Relaxed structures: Fm-3m KI(110) on I-42d CuGaTe2(110)

3 cells of KI(110) on 2 of CuGaTe2(110), with [1-1-2] along [1-10]; the film is strained by −1.2% and −1.4% in the plane and +1.1% along its normal. The learned potential PET-MAD placed the film on the substrate, for up to three pairs of terminations. DFT then relaxed up to 6 Å on each side of the interface, with the rest of the substrate held and the rest of the film rigid, and the same atoms of each slab alone.

The interface (22 Cu, 22 Ga, 24 I, 24 K and 44 Te atoms), relaxed in r2SCAN+rVV10:
136
Lattice="4.9109 6.925 0 -9.7651 6.925 0 0 0 56" pbc="T T F"
Te -5.002 6.11 6.849
Te 2.336 6.11 6.849
Te -0.088 2.702 7.132
Te -2.515 9.627 7.132
Cu -5.235 3.822 7.823
Cu 2.103 3.822 7.823
Ga -2.907 7.133 7.794
Ga 4.431 7.133 7.794
Cu -5.907 6.836 9.144
Cu 1.431 6.836 9.144
Ga -1.241 3.525 9.33
Te -6.102 9.444 9.296
Te 1.236 9.444 9.296
Ga -3.668 10.45 9.33
Te -8.438 6.148 9.388
Te -1.1 6.148 9.388
Cu 0 0.014 11.438
Te -4.848 6.083 11.379
Te 2.49 6.083 11.379
Cu -2.427 6.939 11.438
Ga -7.308 10.366 11.443
Ga 0.03 10.366 11.443
Te -0.034 2.576 11.493
Te -2.461 9.501 11.493
Te -1.235 6.019 13.518
Te -3.662 12.944 13.518
Te -3.634 2.637 13.615
Cu -1.214 3.462 13.566
Ga -6.096 6.925 13.566
Ga 1.242 6.925 13.566
Te -6.061 9.562 13.615
Cu -3.641 10.387 13.566
Te 0.035 2.637 15.64
Te -2.392 9.562 15.64
Ga 0 0 15.689
Cu -4.883 3.463 15.689
Cu 2.455 3.463 15.689
Te -4.904 6.019 15.738
Te 2.434 6.02 15.738
Ga -2.427 6.925 15.689
Ga -1.214 3.462 17.811
Cu -6.096 6.925 17.811
Cu 1.242 6.925 17.811
Te -6.117 9.482 17.762
Te 1.221 9.482 17.762
Ga -3.641 10.387 17.811
Te -8.516 6.099 17.86
Te -1.178 6.099 17.86
Cu 0 0 19.934
Ga -4.883 3.463 19.934
Ga 2.455 3.463 19.934
Te -4.847 6.099 19.885
Te 2.491 6.099 19.885
Cu -2.427 6.925 19.934
Te -0.021 2.557 19.983
Te -2.448 9.482 19.983
Te -1.235 6.019 22.007
Te -3.662 12.944 22.007
Te -3.634 2.637 22.105
Cu -1.214 3.462 22.056
Ga -6.096 6.925 22.056
Ga 1.242 6.925 22.056
Te -6.061 9.562 22.105
Cu -3.641 10.387 22.056
Te 0.014 2.646 24.116
Te -2.391 9.583 24.119
Ga -0.003 0.01 24.166
Cu 2.433 3.462 24.17
Te -4.875 6.004 24.233
Ga -2.406 6.951 24.179
Cu 0.038 10.365 24.204
Te 2.436 6.019 24.256
Te -6.079 9.4 26.179
Ga -1.301 3.481 26.255
Te -8.485 6.121 26.322
Te 1.181 9.398 26.285
Ga -3.625 10.402 26.308
Te -1.148 6.117 26.353
Cu -6.011 6.831 26.371
Cu 1.358 6.832 26.471
Ga 2.162 3.767 27.79
Cu -2.882 7.101 27.878
Cu 4.51 7.167 27.853
Ga -0.126 10.452 28.328
Te -0.113 2.688 28.453
Te -2.589 9.534 28.529
Te -5.037 6.09 28.602
Te 2.434 6.105 28.735
I 0.808 9.346 30.683
K 0.253 5.154 31.427
K -4.538 12.322 31.364
K -4.618 5.67 31.899
I -4.624 9.001 31.882
I 0.377 1.786 31.986
I 2.664 5.506 34.003
K -2.161 1.995 34.13
I -2.048 5.478 34.101
K -2.138 8.944 34.144
I -7.075 5.426 34.175
K -6.997 8.958 34.257
I 0.296 2.013 36.655
K -4.586 5.475 36.655
K 0.306 5.475 36.655
I -4.577 8.938 36.655
I 0.315 8.938 36.655
K -4.567 12.4 36.655
K -2.15 2.013 39.161
I -7.032 5.475 39.161
I -2.14 5.475 39.161
I 2.752 5.475 39.161
K -7.023 8.938 39.161
K -2.131 8.938 39.161
I 0.296 2.013 41.668
K -4.586 5.475 41.668
K 0.306 5.475 41.668
I -4.577 8.938 41.668
I 0.315 8.938 41.668
K -4.567 12.4 41.668
K -2.15 2.013 44.174
I -7.032 5.475 44.174
I -2.14 5.475 44.174
I 2.752 5.475 44.174
K -7.023 8.938 44.174
K -2.131 8.938 44.174
I 0.298 2.019 46.669
K -4.588 5.482 46.716
K 0.304 5.482 46.716
I -4.575 8.944 46.669
I 0.317 8.944 46.669
K -4.569 12.407 46.716
K -2.149 2.016 49.06
K -7.022 8.941 49.06
K -2.13 8.941 49.06
I -7.036 5.48 49.173
I -2.144 5.48 49.173
I 2.748 5.48 49.173

The strained slab of Fm-3m KI(110) alone (24 I and 24 K atoms), relaxed in r2SCAN+rVV10:
48
Lattice="4.9109 6.925 0 -9.7651 6.925 0 0 0 30.72" pbc="T T F"
I 0.296 2.006 6.598
I -4.57 8.932 6.596
I 0.332 8.933 6.597
K -4.586 5.469 6.719
K 0.309 5.466 6.717
K -4.57 12.39 6.717
K -2.121 8.934 9.047
K -2.147 2.01 9.057
I -7.035 5.474 9.111
I -2.14 5.473 9.112
I 2.751 5.471 9.113
K -7.021 8.932 9.052
I 0.296 2.011 11.605
K -4.586 5.474 11.605
K 0.306 5.474 11.605
I -4.577 8.936 11.605
I 0.315 8.936 11.605
K -4.567 12.399 11.605
K -2.15 2.011 14.112
I -7.032 5.474 14.112
I -2.14 5.474 14.112
I 2.752 5.474 14.112
K -7.023 8.936 14.112
K -2.131 8.936 14.112
I 0.296 2.011 16.618
K -4.586 5.474 16.618
K 0.306 5.474 16.618
I -4.577 8.936 16.618
I 0.315 8.936 16.618
K -4.567 12.399 16.618
K -2.15 2.011 19.125
I -7.032 5.474 19.125
I -2.14 5.474 19.125
I 2.752 5.474 19.125
K -7.023 8.936 19.125
K -2.131 8.936 19.125
I 0.298 2.018 21.62
I -4.575 8.943 21.62
I 0.317 8.943 21.62
K -4.589 5.481 21.666
K 0.304 5.481 21.666
K -4.569 12.406 21.666
K -2.15 2.014 24.011
K -7.023 8.939 24.011
K -2.131 8.939 24.011
I -7.036 5.479 24.124
I -2.144 5.479 24.124
I 2.748 5.479 24.124
